Relaxed point defects in InSc3O10Ba6S4Cu4 (Amm2)

Each is one defect in a periodic cell, named by the atoms that it adds and removes. Nearby atoms may have rearranged, and its site needn't be the most stable one. Unless it was free, the lattice is the bulk crystal's, which may come from another functional.

One Cu vacancy (Ba24Cu15In4O40S16Sc12, charge -1), relaxed in r2SCAN:
111
Lattice="0 -11.7375 0 -11.7375 0 0 -5.8687 2.9344 -13.6536" pbc="T T T"
O -14.676 0.027 -13.652
Ba -14.672 -8.799 -13.644
Sc -14.666 -5.866 -11.663
Sc -8.791 -5.87 -11.676
Sc -14.676 0.012 -11.655
Sc -8.81 -0.012 -11.692
In -11.746 -8.798 -11.598
In -5.867 -8.806 -11.58
In -11.734 -2.933 -11.619
In -5.87 -2.949 -11.597
O -10.243 -7.311 -11.384
O -7.356 -7.318 -11.354
O -13.223 -4.418 -11.389
O -10.238 -4.426 -11.379
O -7.364 -1.452 -11.375
O -16.121 -1.444 -11.385
O -13.228 -1.438 -11.382
O -10.251 -1.445 -11.363
O -10.253 1.439 -11.39
O -7.369 1.431 -11.401
O -16.112 -7.31 -11.335
O -13.233 -7.309 -11.337
O -16.111 -4.43 -11.347
O -7.343 -4.446 -11.331
O -16.119 1.445 -11.331
O -13.244 1.461 -11.337
Ba -8.8 -8.811 -9.626
Ba -11.737 -5.859 -9.622
Ba -14.664 -2.937 -9.62
Ba -8.8 -2.946 -9.631
Ba -11.745 0.004 -9.632
Ba -5.881 0 -9.616
Ba -14.698 -8.776 -9.536
Ba -5.846 -5.899 -9.544
S -5.944 -8.877 -8.092
S -11.724 -8.807 -8.095
S -8.82 -5.869 -8.099
S -14.591 -5.788 -8.075
S -11.713 -2.909 -8.105
S -5.866 -2.926 -8.085
S -14.671 -0.013 -8.102
S -8.825 -0.024 -8.106
Cu -13.146 -4.342 -6.851
Cu -7.381 1.428 -6.854
Cu -4.403 -10.216 -6.814
Cu -13.255 -7.341 -6.823
Cu -10.276 -7.337 -6.811
Cu -7.294 -7.339 -6.826
Cu -4.404 -4.471 -6.818
Cu -10.271 -4.402 -6.821
Cu -7.395 -4.37 -6.776
Cu -13.212 -1.466 -6.822
Cu -10.271 -1.461 -6.814
Cu -7.339 -1.471 -6.821
Cu -4.401 -1.457 -6.81
Cu -13.161 1.411 -6.771
Cu -10.272 1.461 -6.824
S -2.858 -8.882 -5.561
S -8.815 -8.805 -5.552
S -5.947 -5.804 -5.555
S -5.872 -0.007 -5.55
S -11.722 -5.867 -5.543
S -8.826 -2.914 -5.537
S -2.932 -2.92 -5.543
S -11.717 -0.023 -5.534
Ba -5.843 -8.779 -4.087
Ba -2.954 -5.899 -4.098
Ba -11.734 -8.813 -4.017
Ba -8.8 -5.865 -4.015
Ba -11.741 -2.945 -4.005
Ba -5.876 -2.938 -4.025
Ba -8.796 0.008 -4.008
Ba -2.928 0.003 -4.014
O -10.258 -10.272 -2.28
O -7.322 -10.253 -2.317
O -4.393 -10.266 -2.3
O -1.459 -10.277 -2.265
O -10.263 -7.342 -2.277
O -7.332 -7.337 -2.303
O -4.393 -7.341 -2.317
O -1.47 -7.345 -2.318
O -10.271 -4.4 -2.266
O -7.342 -4.392 -2.259
O -4.4 -4.405 -2.324
O -1.48 -4.419 -2.312
O -10.266 -1.471 -2.289
O -7.338 -1.465 -2.284
O -4.4 -1.471 -2.273
O -1.465 -1.478 -2.274
Sc -8.789 -8.804 -2.01
Sc -2.924 -8.808 -2.021
Sc -11.744 -5.88 -2.016
Sc -5.865 -5.869 -2.03
Sc -8.806 -2.928 -1.993
Sc -2.935 -2.949 -2.026
Sc -11.728 -0.005 -1.998
Sc -5.867 0.011 -2.015
O -5.849 -5.872 -0.065
Ba -2.934 -5.875 -0.068
O -5.887 -11.721 -0.049
Ba -11.727 -8.811 -0.009
O -8.792 -8.813 -0.01
Ba -5.859 -8.8 -0.041
O -2.92 -8.793 -0.021
Ba -8.804 -5.864 -0.022
O -0.022 -5.893 -0.049
O -2.944 -2.965 -0.031
Ba -5.871 -2.929 -0.043
Ba -0.003 -2.942 -0.007
O -11.717 -0.002 -0.034
Ba -2.934 -0.009 -0.022

One Sc vacancy (Ba24Cu16In4O40S16Sc11, charge -3), loosely relaxed in r2SCAN:
111
Lattice="0 -11.7375 0 -11.7375 0 0 -5.8687 2.9344 -13.6536" pbc="T T T"
Ba -14.67 -8.75 -13.639
Ba -14.671 -2.987 -13.643
Ba -11.686 0.002 -13.648
Ba -5.918 -0.001 -13.647
O -8.803 -5.863 -13.501
Sc -14.67 -5.869 -11.7
Sc -14.671 0.001 -11.684
Sc -8.802 -0.003 -11.707
In -11.731 -8.796 -11.605
In -5.876 -8.795 -11.605
Sc -8.804 -5.867 -11.588
In -11.728 -2.941 -11.608
In -5.88 -2.943 -11.61
O -16.115 -1.441 -11.35
O -16.089 -7.333 -11.323
O -13.254 -7.334 -11.32
O -10.261 -7.323 -11.287
O -7.348 -7.324 -11.287
O -16.091 -4.404 -11.331
O -13.252 -4.404 -11.33
O -10.258 -4.41 -11.273
O -7.35 -4.41 -11.269
O -13.23 -1.441 -11.348
O -10.265 -1.42 -11.318
O -7.342 -1.421 -11.317
O -16.113 1.44 -11.343
O -13.232 1.44 -11.341
O -10.267 1.414 -11.333
O -7.339 1.414 -11.334
Ba -14.675 -8.805 -9.606
Ba -8.803 -8.829 -9.65
Ba -11.757 -5.864 -9.643
Ba -5.85 -5.867 -9.645
Ba -14.672 -2.933 -9.62
Ba -8.806 -2.91 -9.631
Ba -11.735 -0.007 -9.618
Ba -5.873 -0.004 -9.62
S -11.733 -8.809 -8.115
S -5.878 -8.808 -8.115
S -14.674 -5.859 -8.112
S -8.803 -5.89 -8.085
S -11.761 -2.934 -8.059
S -5.846 -2.932 -8.062
S -14.674 -0.013 -8.121
S -8.805 0.016 -8.06
Cu -10.291 -10.22 -6.793
Cu -7.317 -10.221 -6.783
Cu -10.287 -7.384 -6.795
Cu -7.325 -7.381 -6.808
Cu -13.178 -7.306 -6.833
Cu -4.442 -7.302 -6.814
Cu -13.252 -4.433 -6.776
Cu -10.272 -4.421 -6.839
Cu -7.337 -4.417 -6.827
Cu -4.362 -4.433 -6.791
Cu -10.277 -1.467 -6.812
Cu -7.332 -1.464 -6.827
Cu -13.256 -1.441 -6.784
Cu -4.359 -1.436 -6.774
Cu -13.185 1.428 -6.812
Cu -4.433 1.43 -6.826
S -2.937 -8.804 -5.71
S -11.738 -5.876 -5.575
S -5.877 -5.873 -5.572
S -8.802 -2.939 -5.595
S -11.74 0.002 -5.57
S -5.871 0.003 -5.568
S -8.804 -8.804 -5.529
S -2.937 -2.935 -5.53
Ba -8.803 -5.886 -4.033
Ba -11.751 -2.936 -4.034
Ba -5.854 -2.937 -4.033
Ba -8.805 0.014 -4.033
Ba -11.887 -8.805 -3.915
Ba -5.72 -8.802 -3.913
Ba -2.935 -6.021 -3.917
Ba -2.932 0.149 -3.908
O -10.24 -4.373 -2.385
O -7.367 -4.371 -2.386
O -10.241 -1.497 -2.385
O -7.365 -1.499 -2.387
O -4.53 -10.399 -2.256
O -1.338 -10.398 -2.256
O -10.242 -10.278 -2.307
O -7.363 -10.278 -2.309
O -10.243 -7.329 -2.303
O -7.363 -7.329 -2.305
O -4.531 -7.206 -2.26
O -1.338 -7.208 -2.264
O -4.408 -4.375 -2.311
O -1.46 -4.375 -2.311
O -4.409 -1.495 -2.302
O -1.458 -1.496 -2.304
Sc -8.802 -8.804 -2.01
Sc -11.69 -5.82 -2.012
Sc -5.918 -5.819 -2.013
Sc -8.803 -2.935 -2.023
Sc -2.933 -2.936 -2.014
Sc -11.688 -0.048 -2.01
Sc -5.919 -0.048 -2.01
Ba -2.933 -11.49 -0.265
Ba -5.624 -8.806 -0.268
Ba -0.246 -8.805 -0.27
Ba -2.932 -6.114 -0.274
O -8.8 -8.806 -0.022
O -11.684 -5.81 -0.038
O -5.924 -5.809 -0.038
O -8.803 -2.932 -0.019
O -2.933 -2.944 -0.026
O -11.674 -0.061 -0.035
O -5.933 -0.061 -0.036

One In vacancy (Ba24Cu16In3O40S16Sc12, charge -3), loosely relaxed in r2SCAN:
111
Lattice="0 -11.7375 0 -11.7375 0 0 -5.8687 2.9344 -13.6536" pbc="T T T"
Ba -14.912 -8.804 -13.427
Ba -8.56 -8.803 -13.428
Ba -5.867 -6.113 -13.432
Ba -5.867 0.24 -13.425
Sc -14.629 -5.829 -11.685
Sc -8.848 -5.829 -11.686
Sc -14.63 -0.045 -11.682
Sc -8.845 -0.044 -11.683
In -11.738 -8.805 -11.605
In -11.737 -2.937 -11.59
In -5.869 -2.935 -11.597
O -13.201 -7.3 -11.356
O -10.276 -7.299 -11.354
O -16.004 -7.204 -11.416
O -7.473 -7.204 -11.415
O -16.1 -4.398 -11.358
O -7.377 -4.399 -11.358
O -7.375 -1.471 -11.351
O -16.003 1.332 -11.409
O -7.471 1.332 -11.41
O -13.201 1.426 -11.359
O -10.275 1.427 -11.358
O -13.206 -4.403 -11.278
O -10.271 -4.402 -11.279
O -16.102 -1.471 -11.349
O -13.204 -1.47 -11.281
O -10.272 -1.468 -11.282
Ba -14.829 -8.803 -9.763
Ba -8.647 -8.807 -9.764
Ba -5.869 -6.032 -9.772
Ba -5.872 0.161 -9.761
Ba -11.741 -5.888 -9.606
Ba -14.688 -2.935 -9.603
Ba -8.788 -2.933 -9.604
Ba -11.738 0.018 -9.607
S -11.745 -8.808 -8.112
S -14.684 -5.873 -8.076
S -8.802 -5.879 -8.075
S -11.739 -2.926 -8.054
S -5.869 -2.935 -8.119
S -14.671 0.011 -8.069
S -8.803 0.015 -8.075
S -5.869 -8.805 -7.929
Cu -13.255 -7.401 -6.867
Cu -7.278 -4.444 -6.864
Cu -4.471 -4.445 -6.867
Cu -7.276 -1.414 -6.872
Cu -4.468 -1.422 -6.85
Cu -13.23 -10.215 -6.81
Cu -10.248 -10.212 -6.845
Cu -10.245 -7.407 -6.844
Cu -7.374 -7.304 -6.826
Cu -4.376 -7.303 -6.808
Cu -13.215 -4.406 -6.804
Cu -10.27 -4.404 -6.82
Cu -13.205 -1.442 -6.804
Cu -10.27 -1.435 -6.789
Cu -7.373 1.43 -6.795
Cu -4.364 1.427 -6.814
S -11.741 -5.891 -5.593
S -8.78 -2.931 -5.596
S -2.956 -2.931 -5.59
S -8.81 -8.803 -5.512
S -2.931 -8.8 -5.508
S -5.873 -5.863 -5.511
S -11.737 0.02 -5.549
S -5.869 -0.006 -5.514
Ba -11.735 -8.779 -3.986
Ba -5.868 -8.8 -4.03
Ba -8.804 -5.863 -4.022
Ba -2.931 -5.863 -4.021
Ba -11.735 -2.957 -4.004
Ba -5.868 -2.939 -4.021
Ba -8.785 -0.006 -3.989
Ba -2.949 -0.006 -3.99
O -10.254 -1.488 -2.355
O -1.479 -1.488 -2.357
O -10.252 -10.256 -2.34
O -1.481 -10.256 -2.34
O -7.314 -10.249 -2.326
O -4.417 -10.248 -2.327
O -10.246 -7.313 -2.319
O -7.33 -7.333 -2.315
O -4.402 -7.333 -2.313
O -1.486 -7.314 -2.32
O -10.248 -4.419 -2.336
O -7.333 -4.405 -2.308
O -4.399 -4.405 -2.308
O -1.484 -4.418 -2.336
O -7.318 -1.493 -2.321
O -4.415 -1.493 -2.323
Sc -11.736 -0.003 -2.082
Sc -8.806 -8.81 -2.014
Sc -2.925 -8.81 -2.015
Sc -11.735 -5.867 -1.982
Sc -5.865 -5.87 -2.004
Sc -8.81 -2.93 -2.007
Sc -2.922 -2.93 -2.009
Sc -5.865 -0.001 -1.992
O -11.736 -0.007 -0.182
Ba -5.866 -8.853 -0.062
Ba -8.846 -5.872 -0.054
Ba -2.888 -5.873 -0.053
Ba -5.867 -2.887 -0.057
O -8.748 -8.754 -0.034
O -2.986 -8.754 -0.035
O -11.736 -5.858 -0.04
O -5.867 -5.872 -0.04
O -8.758 -2.987 -0.031
O -2.977 -2.985 -0.032
O -5.865 -0.001 -0.048

One interstitial O atom (Ba24Cu16In4O41S16Sc12, charge -2), relaxed in r2SCAN:
113
Lattice="0 -11.7375 0 -11.7375 0 0 -5.8687 2.9344 -13.6536" pbc="T T T"
Ba -8.816 -8.8 -13.622
Ba -5.878 0.001 -13.644
O -6.013 2.806 -13.647
O -14.64 -5.811 -13.529
Sc -8.81 -5.867 -11.694
Sc -14.682 -0.022 -11.72
In -11.735 -8.816 -11.566
In -5.882 -8.813 -11.56
Sc -14.662 -5.858 -11.612
In -11.747 -2.942 -11.611
In -5.87 -2.919 -11.6
Sc -8.812 0 -11.644
O -16.127 -7.315 -11.415
O -13.217 -7.323 -11.366
O -10.247 -7.308 -11.371
O -7.364 -7.299 -11.384
O -10.25 -4.425 -11.393
O -7.363 -4.414 -11.435
O -13.243 -1.455 -11.367
O -10.263 -1.448 -11.388
O -7.361 -1.436 -11.351
O -16.122 1.417 -11.409
O -13.237 1.41 -11.411
O -16.118 -4.394 -11.331
O -13.213 -4.415 -11.278
O -16.123 -1.434 -11.329
O -10.257 1.422 -11.328
O -7.369 1.427 -11.307
Ba -14.685 -8.827 -9.684
Ba -5.864 -5.841 -9.671
Ba -8.809 -2.943 -9.671
Ba -8.802 -8.783 -9.621
Ba -11.722 -5.87 -9.619
Ba -14.675 -2.914 -9.616
Ba -11.773 -0.033 -9.643
Ba -5.861 -0.006 -9.611
S -11.883 -8.864 -8.291
S -5.741 -8.762 -8.293
S -8.754 -5.725 -8.271
S -8.856 -0.137 -8.275
S -14.676 -5.878 -8.124
S -11.751 -2.947 -8.062
S -5.872 -2.926 -8.078
S -14.685 0.002 -8.062
Cu -4.451 -7.396 -6.858
Cu -7.159 -7.107 -6.945
Cu -10.171 -4.453 -6.853
Cu -13.207 -10.235 -6.814
Cu -4.48 -10.164 -6.846
Cu -10.681 -7.559 -6.783
Cu -13.281 -7.425 -6.843
Cu -13.271 -4.433 -6.838
Cu -7.415 -4.412 -6.832
Cu -4.376 -4.385 -6.838
Cu -13.205 -1.45 -6.831
Cu -10.251 -1.489 -6.823
Cu -7.437 -1.517 -6.819
Cu -4.398 -1.503 -6.821
Cu -7.523 1.101 -6.78
Cu -10.277 1.305 -6.819
S -8.735 -8.713 -6.563
S -11.719 -5.887 -5.628
S -5.839 -5.849 -5.568
S -2.931 -2.936 -5.558
S -11.723 0.025 -5.576
S -5.887 0.023 -5.616
S -2.949 -8.807 -5.544
S -8.814 -2.933 -5.518
Ba -6.11 -8.828 -3.998
Ba -8.821 -6.119 -4.013
Ba -2.935 -5.895 -4.02
Ba -11.732 -2.95 -4.029
Ba -5.887 -2.938 -4.019
Ba -2.951 0.012 -4.021
O -8.878 -8.905 -3.882
Ba -11.568 -8.84 -3.908
Ba -8.827 0.16 -3.896
O -10.273 -4.435 -2.369
O -7.346 -4.427 -2.356
O -1.492 -1.493 -2.353
O -4.429 -10.279 -2.336
O -1.486 -10.29 -2.305
O -4.418 -7.35 -2.347
O -1.48 -7.344 -2.307
O -4.392 -4.399 -2.32
O -1.487 -4.398 -2.332
O -10.293 -1.49 -2.296
O -7.34 -1.487 -2.303
O -4.397 -1.49 -2.329
O -7.307 -7.312 -2.081
Sc -8.814 -2.966 -2.055
O -7.304 -10.332 -1.988
Sc -8.815 -8.82 -1.968
Sc -2.959 -8.815 -2.041
O -10.326 -7.307 -2.019
Sc -11.76 -5.858 -1.973
Sc -5.862 -5.868 -2
Sc -2.937 -2.939 -2.008
O -10.334 -10.339 -1.933
Sc -11.78 -0.04 -1.938
Sc -5.857 -0.031 -1.95
Ba -8.807 -5.922 -0.077
O -8.818 -2.993 -0.052
Ba -8.812 -11.705 -0.004
Ba -11.705 -8.815 -0.01
Ba -5.914 -8.82 -0.039
O -2.965 -8.814 -0.04
Ba -2.941 -5.881 -0.012
O -5.824 -5.817 -0.039
O -0.066 -5.758 -0.022
Ba -5.873 -2.944 -0.005
O -2.928 -2.924 -0.002
O -5.771 -0.103 0

One interstitial O atom (Ba24Cu16In4O41S16Sc12, charge -1, atomic moments summing to 0.8 μB), relaxed in r2SCAN:
113
Lattice="0 -11.7375 0 -11.7375 0 0 -5.8687 2.9344 -13.6536" pbc="T T T"
Ba -8.814 2.921 -13.652
O -14.684 -5.866 -13.587
Sc -8.817 -5.882 -11.698
Sc -14.686 -0.018 -11.716
Sc -8.819 -0.011 -11.652
In -11.743 -8.819 -11.586
In -5.887 -8.821 -11.584
Sc -14.687 -5.876 -11.649
In -11.751 -2.94 -11.609
In -5.884 -2.938 -11.606
O -16.138 -7.327 -11.37
O -13.235 -7.328 -11.37
O -10.253 -7.322 -11.364
O -7.38 -7.323 -11.364
O -10.257 -4.433 -11.388
O -7.376 -4.434 -11.389
O -16.126 -1.451 -11.358
O -13.247 -1.453 -11.363
O -10.263 -1.452 -11.351
O -7.374 -1.453 -11.35
O -16.129 1.415 -11.384
O -13.242 1.417 -11.389
O -16.134 -4.421 -11.342
O -13.238 -4.421 -11.345
O -10.258 1.424 -11.331
O -7.376 1.423 -11.331
Ba -14.683 -8.827 -9.658
Ba -11.756 -5.865 -9.658
Ba -5.88 -5.864 -9.652
Ba -8.814 -8.812 -9.615
Ba -8.818 -2.952 -9.644
Ba -14.685 -2.936 -9.63
Ba -11.774 -0.027 -9.645
Ba -5.864 -0.028 -9.638
S -11.816 -8.813 -8.199
S -5.811 -8.82 -8.189
S -8.823 -5.822 -8.187
S -8.832 -0.076 -8.198
S -14.686 -5.886 -8.095
S -11.753 -2.949 -8.078
S -5.895 -2.947 -8.063
S -14.677 -0.009 -8.061
Cu -10.408 -7.237 -6.892
Cu -7.213 -7.232 -6.909
Cu -10.404 1.336 -6.917
Cu -7.267 1.29 -6.894
Cu -13.201 -10.233 -6.797
Cu -4.404 -10.221 -6.822
Cu -13.202 -7.38 -6.845
Cu -4.416 -7.405 -6.811
Cu -13.247 -4.415 -6.823
Cu -10.243 -4.421 -6.83
Cu -7.43 -4.448 -6.795
Cu -4.392 -4.396 -6.843
Cu -13.212 -1.483 -6.827
Cu -10.267 -1.478 -6.812
Cu -7.412 -1.461 -6.829
Cu -4.398 -1.507 -6.805
S -8.809 -8.813 -6.275
S -11.747 -5.883 -5.568
S -5.875 -5.882 -5.572
S -2.937 -2.947 -5.551
S -11.742 -0.001 -5.558
S -5.878 -0.004 -5.572
S -2.931 -8.808 -5.535
S -8.821 -2.937 -5.54
Ba -11.604 -8.815 -3.966
O -8.817 -8.827 -4.004
Ba -6.024 -8.824 -3.975
Ba -8.818 -6.028 -3.977
Ba -2.943 -5.892 -4.017
Ba -11.74 -2.949 -4.017
Ba -5.891 -2.943 -4.022
Ba -2.948 -0.001 -4.016
Ba -8.813 0.13 -3.96
O -4.418 -10.282 -2.323
O -1.476 -10.282 -2.323
O -4.416 -7.352 -2.325
O -1.477 -7.352 -2.32
O -10.28 -4.422 -2.334
O -7.35 -4.42 -2.335
O -4.401 -4.402 -2.326
O -1.491 -4.402 -2.316
O -10.283 -1.477 -2.315
O -7.348 -1.479 -2.319
O -4.403 -1.492 -2.317
O -1.491 -1.493 -2.323
O -10.316 -10.318 -2.06
O -7.313 -10.316 -2.062
O -10.315 -7.314 -2.075
O -7.313 -7.315 -2.083
Sc -8.814 -8.815 -2.005
Sc -2.946 -8.818 -2.037
Sc -11.766 -5.866 -1.985
Sc -5.863 -5.865 -1.99
Sc -8.815 -2.95 -2.045
Sc -2.947 -2.946 -2.006
Sc -11.769 -0.029 -1.971
Sc -5.864 -0.029 -1.976
Ba -8.811 -5.92 -0.056
Ba -8.813 -11.716 -0.042
Ba -11.718 -8.817 -0.049
Ba -5.914 -8.816 -0.047
O -2.95 -8.825 -0.039
Ba -2.945 -5.888 -0.013
O -5.816 -5.802 -0.036
O -0.072 -5.802 -0.031
O -8.818 -2.965 -0.047
Ba -5.88 -2.941 -0.015
O -2.949 -2.945 -0.002
Ba -0.016 -2.941 -0.012
O -5.799 -0.083 -0.02
O -0.094 -0.086 -0.018

One interstitial S atom (Ba24Cu16In4O40S17Sc12, charge -2), loosely relaxed in r2SCAN:
113
Lattice="0 -11.7375 0 -11.7375 0 0 -5.8687 2.9344 -13.6536" pbc="T T T"
Ba -14.649 -8.786 -13.643
Ba -8.75 -8.795 -13.603
Ba -11.666 -5.884 -13.566
O -8.867 -5.908 -13.644
Ba -5.873 -5.882 -13.65
O -14.592 -5.828 -13.634
Ba -8.775 -3.003 -13.61
O -11.801 -2.905 -13.642
O -8.822 -0.022 -13.634
O -7.253 -7.377 -11.714
Sc -14.579 -5.864 -11.66
In -5.82 -2.926 -11.658
Sc -14.632 0.001 -11.694
In -5.799 -8.853 -11.628
In -11.692 -8.825 -11.581
Sc -8.714 -5.913 -11.602
O -7.274 -4.421 -11.591
In -11.712 -2.936 -11.553
Sc -8.781 -0.041 -11.642
O -16.01 -7.351 -11.446
O -10.193 -7.369 -11.42
O -16.035 -4.402 -11.445
O -10.204 -4.42 -11.414
O -7.337 -1.481 -11.36
O -16.075 -1.438 -11.426
O -13.186 1.431 -11.35
O -7.322 1.403 -11.386
O -13.141 -7.3 -11.335
O -13.168 -4.433 -11.283
O -10.215 -1.475 -11.268
O -13.201 -1.43 -11.337
O -16.048 1.431 -11.335
O -10.232 1.393 -11.341
Ba -5.671 -5.882 -9.724
Ba -5.801 -0.035 -9.655
Ba -8.764 -8.889 -9.633
Ba -14.59 -8.807 -9.641
Ba -8.71 -3.009 -9.584
Ba -14.681 -2.92 -9.636
Ba -11.716 -0.026 -9.57
Ba -11.592 -5.828 -9.536
S -8.419 -6.046 -9.083
S -5.707 -8.856 -8.292
S -8.653 -0.018 -8.251
S -11.763 -8.847 -8.079
S -14.665 -5.891 -8.134
S -5.769 -2.887 -8.116
S -14.7 0.065 -8.117
S -12.066 -2.889 -8.036
Cu -7.611 -5.528 -7.026
Cu -4.381 -4.38 -6.858
Cu -13.269 -10.23 -6.772
Cu -4.432 -10.249 -6.808
Cu -7.091 -7.931 -6.799
Cu -4.41 -7.448 -6.803
Cu -10.306 -3.244 -6.815
Cu -13.395 -1.354 -6.821
Cu -7.152 -1.414 -6.791
Cu -4.395 -1.443 -6.811
Cu -13.519 -7.273 -6.65
Cu -10.957 -7.244 -6.72
S -9.8 -5.342 -6.665
Cu -13.364 -4.493 -6.704
Cu -10.02 -0.83 -6.659
Cu -7.449 1.247 -6.704
Cu -10.385 -10.02 -6.639
S -5.855 -5.927 -5.714
S -8.729 -8.867 -5.523
S -3.002 -8.878 -5.479
S -2.999 -2.912 -5.485
S -11.796 0.062 -5.521
S -5.799 0.067 -5.51
S -8.707 -2.502 -5.438
S -12.259 -6.015 -5.122
Ba -11.758 -2.957 -4.05
Ba -8.836 -5.863 -3.967
Ba -5.908 -2.946 -4.039
Ba -2.937 -0.02 -3.956
Ba -11.797 -8.82 -3.895
Ba -5.87 -8.82 -3.915
Ba -3.151 -5.882 -3.904
Ba -8.777 0.097 -3.879
O -4.399 -10.298 -2.287
O -10.281 -7.348 -2.256
O -7.354 -7.328 -2.271
O -10.299 -4.371 -2.31
O -7.358 -4.396 -2.295
O -1.525 -4.403 -2.258
O -10.269 -1.472 -2.322
O -7.325 -1.462 -2.263
O -4.413 -1.492 -2.303
O -1.465 -1.502 -2.274
O -10.267 -10.255 -2.194
O -7.311 -10.254 -2.187
O -1.476 -10.301 -2.212
O -4.46 -7.365 -2.184
O -4.473 -4.377 -2.213
O -1.522 -7.363 -2.148
Sc -11.792 -5.869 -2.06
Sc -8.809 -2.916 -2.03
Sc -2.955 -2.948 -1.97
Sc -11.726 -0.035 -1.989
Sc -5.843 -0.018 -1.965
Sc -8.789 -8.781 -1.945
Sc -2.956 -8.831 -1.934
Sc -5.914 -5.868 -1.924
O -11.689 -5.802 -0.097
Ba -11.74 -2.965 -0.059
O -11.623 -0.155 -0.063
Ba -8.841 -5.858 -0.018
O -8.785 -2.916 -0.032
Ba -5.85 -2.938 -0.008
O -5.837 -0.055 -0.02

One interstitial S atom (Ba24Cu16In4O40S17Sc12, charge -1, atomic moments summing to 0.7 μB), relaxed in r2SCAN:
113
Lattice="0 -11.7375 0 -11.7375 0 0 -5.8687 2.9344 -13.6536" pbc="T T T"
Ba -14.65 -8.791 -13.645
Ba -8.756 -8.785 -13.596
Ba -11.674 -5.878 -13.585
O -8.847 -5.896 -13.64
Ba -5.866 -5.863 -13.64
O -14.581 -5.819 -13.643
Ba -8.776 -2.97 -13.612
O -8.818 0.006 -13.636
Sc -14.581 -5.854 -11.67
In -5.825 -2.911 -11.656
Sc -14.639 0.008 -11.692
In -11.693 -8.813 -11.58
In -5.809 -8.826 -11.603
O -7.269 -7.34 -11.577
Sc -8.735 -5.878 -11.617
O -7.281 -4.403 -11.562
In -11.718 -2.93 -11.568
Sc -8.784 -0.009 -11.646
O -16.015 -7.329 -11.453
O -10.198 -7.343 -11.39
O -16.036 -4.39 -11.45
O -10.212 -4.408 -11.4
O -16.084 -1.426 -11.411
O -7.334 -1.449 -11.374
O -13.19 1.44 -11.361
O -7.329 1.429 -11.369
O -13.151 -7.296 -11.342
O -13.173 -4.428 -11.288
O -10.224 -1.454 -11.315
O -13.209 -1.432 -11.347
O -16.061 1.443 -11.349
O -10.226 1.42 -11.332
Ba -5.651 -5.862 -9.729
Ba -8.761 -8.859 -9.623
Ba -14.602 -8.797 -9.64
Ba -11.642 -5.84 -9.556
Ba -14.67 -2.913 -9.632
Ba -8.716 -2.931 -9.624
Ba -11.725 -0.027 -9.588
Ba -5.826 -0.015 -9.637
S -8.437 -5.936 -9.001
S -5.695 -8.822 -8.293
S -8.725 -0.022 -8.244
S -11.763 -8.913 -8.124
S -14.651 -5.867 -8.128
S -11.997 -2.897 -8.06
S -5.796 -2.889 -8.123
S -14.686 0.035 -8.113
Cu -7.538 -5.576 -7
Cu -4.379 -4.349 -6.865
Cu -13.269 -10.267 -6.779
Cu -4.413 -10.249 -6.813
Cu -7.102 -8.031 -6.788
Cu -4.417 -7.438 -6.793
S -9.786 -5.575 -6.826
Cu -10.294 -3.429 -6.821
Cu -7.202 -1.456 -6.777
Cu -4.391 -1.462 -6.824
Cu -13.332 -1.357 -6.798
Cu -10.373 -10.104 -6.662
Cu -10.99 -7.409 -6.696
Cu -13.336 -4.455 -6.705
Cu -7.537 1.186 -6.691
Cu -13.526 -7.219 -6.623
Cu -10.025 -0.974 -6.64
S -5.838 -5.911 -5.661
S -8.762 -8.88 -5.526
S -2.972 -8.858 -5.493
S -2.984 -2.911 -5.487
S -11.766 0.034 -5.514
S -5.825 0.058 -5.544
S -8.738 -2.631 -5.429
S -12.152 -5.963 -5.176
Ba -8.839 -5.863 -3.968
Ba -11.777 -2.917 -4.008
Ba -5.887 -2.937 -4.027
Ba -2.942 -0.012 -3.966
Ba -11.79 -8.823 -3.891
Ba -5.868 -8.825 -3.926
Ba -3.092 -5.865 -3.899
Ba -8.783 0.062 -3.877
O -4.397 -10.285 -2.277
O -10.278 -7.338 -2.264
O -7.355 -7.321 -2.307
O -10.293 -4.371 -2.317
O -7.357 -4.395 -2.304
O -1.518 -4.39 -2.256
O -10.27 -1.465 -2.287
O -7.324 -1.463 -2.262
O -4.411 -1.478 -2.302
O -1.474 -1.478 -2.268
O -10.264 -10.251 -2.201
O -7.315 -10.251 -2.199
O -1.479 -10.287 -2.215
O -4.452 -7.355 -2.197
O -1.517 -7.347 -2.177
O -4.461 -4.38 -2.214
Sc -8.787 -8.777 -1.955
Sc -11.779 -5.858 -2.047
Sc -8.805 -2.918 -2.019
Sc -2.956 -2.931 -1.969
Sc -11.731 -0.018 -1.977
Sc -5.846 -0.011 -1.962
Sc -2.953 -8.819 -1.939
Sc -5.913 -5.864 -1.938
O -11.692 -5.795 -0.092
O -5.935 -5.852 -0.002
Ba -8.83 -5.849 -0.014
Ba -11.731 -2.943 -0.045
O -8.782 -2.923 -0.028
Ba -5.856 -2.929 -0.008
O -11.667 -0.097 -0.044
O -5.833 -0.037 -0.017
